Relaxed structures from a DFT study of AlH3(NMe3) adsorbed on bare CoSi2(111), ending in a Si-Co-Si trilayer

They can include metastable forms and reference structures, such as a clean host or a free molecule. Learned potentials proposed many of the starting structures, and made any amorphous part.

A slab (AlC3Co27H12NSi54), relaxed in vdW-DF2 with the first 27 atoms held:
98
Lattice="11.6053 0 0 -5.8027 10.0505 0 0 0 29.8932" pbc="T T F"
Si 0 0 5.154
Si 3.869 0 5.154
Si 7.737 0 5.154
Si -1.934 3.35 5.154
Si 1.934 3.35 5.154
Si 5.802 3.35 5.154
Si -3.869 6.7 5.154
Si 0 6.7 5.154
Si 3.869 6.7 5.154
Co 0 2.234 5.944
Co 3.869 2.234 5.944
Co 7.737 2.234 5.944
Co -1.934 5.584 5.944
Co 1.934 5.584 5.944
Co 5.802 5.584 5.944
Co -3.869 8.934 5.944
Co 0 8.934 5.944
Co 3.869 8.934 5.944
Si 1.934 1.116 6.733
Si 5.802 1.116 6.733
Si 9.671 1.116 6.733
Si 0 4.466 6.733
Si 3.869 4.466 6.733
Si 7.737 4.466 6.733
Si -1.934 7.817 6.733
Si 1.934 7.817 6.733
Si 5.802 7.817 6.733
Si 0.022 2.225 8.298
Si 3.882 2.24 8.265
Si 7.723 2.244 8.285
Si -1.918 5.591 8.295
Si 1.945 5.595 8.273
Si 5.773 5.573 8.271
Si -3.856 8.937 8.286
Si 0.008 8.939 8.275
Si 3.879 8.918 8.276
Co 5.803 1.118 9.133
Co 9.675 1.11 9.118
Co 0.028 4.456 9.146
Co 3.85 4.456 9.129
Co 7.72 4.487 9.099
Co -1.92 7.825 9.136
Co 1.945 7.826 9.119
Co 5.81 7.796 9.102
Co 1.967 1.12 9.159
Si 9.659 3.355 9.841
Si 0.014 6.706 9.95
Si 3.875 6.699 9.949
Si 5.81 10.034 9.869
Si 1.944 3.337 10.018
Si 5.801 3.357 9.96
Si -3.859 6.708 9.955
Si -1.909 10.042 10.003
Si 1.928 10.046 9.956
Si 1.996 1.116 11.529
Si 5.823 1.125 11.485
Si 9.637 1.084 11.497
Si 0.063 4.446 11.53
Si 3.86 4.489 11.48
Si 7.717 4.487 11.467
Si -1.903 7.847 11.51
Si 1.953 7.827 11.478
Si 5.809 7.807 11.467
Co 0.018 0.015 12.201
Co 9.662 3.363 12.169
Co 7.725 0.004 12.342
Co 5.795 3.367 12.328
Co -3.861 6.712 12.321
Co 0.024 6.676 12.31
Co 3.886 6.703 12.317
Co -1.889 10.045 12.442
Co 1.971 3.308 12.509
Si -0.092 2.232 12.971
Si 7.739 2.256 12.975
Si -1.944 5.588 12.952
Si 1.965 5.608 12.988
Si 5.823 5.601 13.043
Si -3.901 8.913 12.987
Si 3.876 8.935 13.012
Si 3.948 2.284 13.059
Si 0.056 8.861 13.057
H 3.997 0.822 13.869
H -0.151 2.217 14.582
Al 1.687 2.735 14.804
H 0.367 5.631 15.362
H 2.135 1.495 15.684
H 2.766 5.455 15.871
H -0.763 4.407 15.969
C 0.138 4.975 16.198
N 1.283 4.019 16.426
C 2.542 4.803 16.715
H 3.37 4.109 16.866
H -0.026 5.576 17.098
H 0.059 2.583 17.416
C 0.954 3.166 17.627
H 2.405 5.405 17.618
H 1.779 2.487 17.826
H 0.778 3.809 18.494
